Relaxed surfaces of Sr2Nb4O7 (I4/mmm)

Miller indices refer to the conventional cell with roughly a = 4.1 Å, c = 20.7 Å. A slab's termination, or an adsorbate's site, needn't be the most stable one. Unless it was free, the lattice is the bulk crystal's, which may come from another functional.

A (001) slab (4 Nb, 7 O and 2 Sr atoms), relaxed in r2SCAN:
13
Lattice="4.1656 0 0 0 4.1656 0 0 0 23.5913" pbc="T T F"
O 0 0 7.729
Sr 2.083 2.083 8.027
Nb 0 0 9.74
O 2.083 0 9.653
O 0 2.083 9.653
Nb 2.083 0 11.796
Nb 0 2.083 11.796
O 2.083 2.083 11.796
Nb 0 0 13.851
O 2.083 0 13.938
O 0 2.083 13.938
Sr 2.083 2.083 15.564
O 0 0 15.862

A (001) slab with Nb4Sr2O5 beyond the crystal's formula (16 Nb, 26 O and 8 Sr atoms), relaxed in r2SCAN:
50
Lattice="4.1656 0 0 0 8.3312 0 0 0 33.9024" pbc="T T F"
O 0 0.003 7.745
Sr 2.083 1.876 8.004
Sr 2.083 6.465 8.002
O 0 2.092 9.64
O 2.083 4.169 9.607
O 0 6.246 9.64
O 2.083 0.003 9.683
Nb 0 4.169 9.739
Nb 0 0.003 9.801
Nb 2.083 0.003 11.825
Nb 0 2.103 11.794
O 2.083 2.087 11.777
Nb 2.083 4.169 11.764
Nb 0 6.234 11.794
O 2.083 6.25 11.777
Nb 0 0.002 13.828
Nb 0 4.168 13.826
O 2.083 0.002 13.93
O 0 2.088 13.912
O 2.083 4.168 13.896
O 0 6.248 13.912
Sr 2.083 2.088 15.632
Sr 2.083 6.245 15.635
O 0 0.002 15.891
O 0 4.167 15.894
O 2.083 2.081 18.008
O 2.083 6.246 18.012
Sr 0 0.003 18.267
Sr 0 4.16 18.27
O 2.083 0.001 19.99
O 0 2.08 20.007
O 2.083 4.16 19.991
O 0 6.246 19.972
Nb 2.083 2.08 20.076
Nb 2.083 6.246 20.074
Nb 2.083 0.015 22.108
Nb 0 2.08 22.138
Nb 2.083 4.145 22.109
O 0 4.162 22.126
Nb 0 6.245 22.077
O 0 8.329 22.125
Nb 2.083 6.245 24.101
Nb 2.083 2.079 24.163
O 0 6.245 24.22
O 2.083 0.002 24.262
O 0 2.08 24.296
O 2.083 4.156 24.262
Sr 0 4.373 25.899
Sr 0 8.114 25.9
O 2.083 6.246 26.157

A (001) slab with Sr4O4 beyond the crystal's formula (8 Nb, 18 O and 8 Sr atoms), relaxed in r2SCAN:
34
Lattice="5.891 0 0 0 5.891 0 0 0 28.3526" pbc="T T F"
Sr 0.243 0.268 7.816
Sr 3.188 2.679 7.819
O 2.643 0.364 7.958
O 5.584 2.581 7.963
O 2.87 3.107 10.076
O 5.878 5.73 10.077
Sr 0.049 3.038 10.299
Sr 2.959 5.799 10.3
O 1.477 1.47 12.037
O 4.422 1.475 12.017
Nb 2.947 2.946 12.139
O 1.482 4.427 12.086
O 4.427 4.409 12.057
Nb 0.002 5.89 12.139
O 2.95 0.003 14.176
Nb 1.479 1.474 14.181
Nb 4.425 1.471 14.168
O 0.007 2.943 14.176
Nb 1.48 4.417 14.19
Nb 4.425 4.42 14.166
Nb 0.006 0 16.212
Nb 2.951 2.945 16.213
O 1.479 1.473 16.34
O 4.424 1.473 16.294
O 1.48 4.419 16.319
O 4.425 4.417 16.257
Sr 5.811 3.024 18.055
Sr 3.037 5.812 18.055
O 3.095 3.072 18.277
O 5.753 5.764 18.277
O 2.639 0.309 20.394
O 0.318 2.636 20.394
Sr 0.24 0.235 20.532
Sr 2.717 2.71 20.532
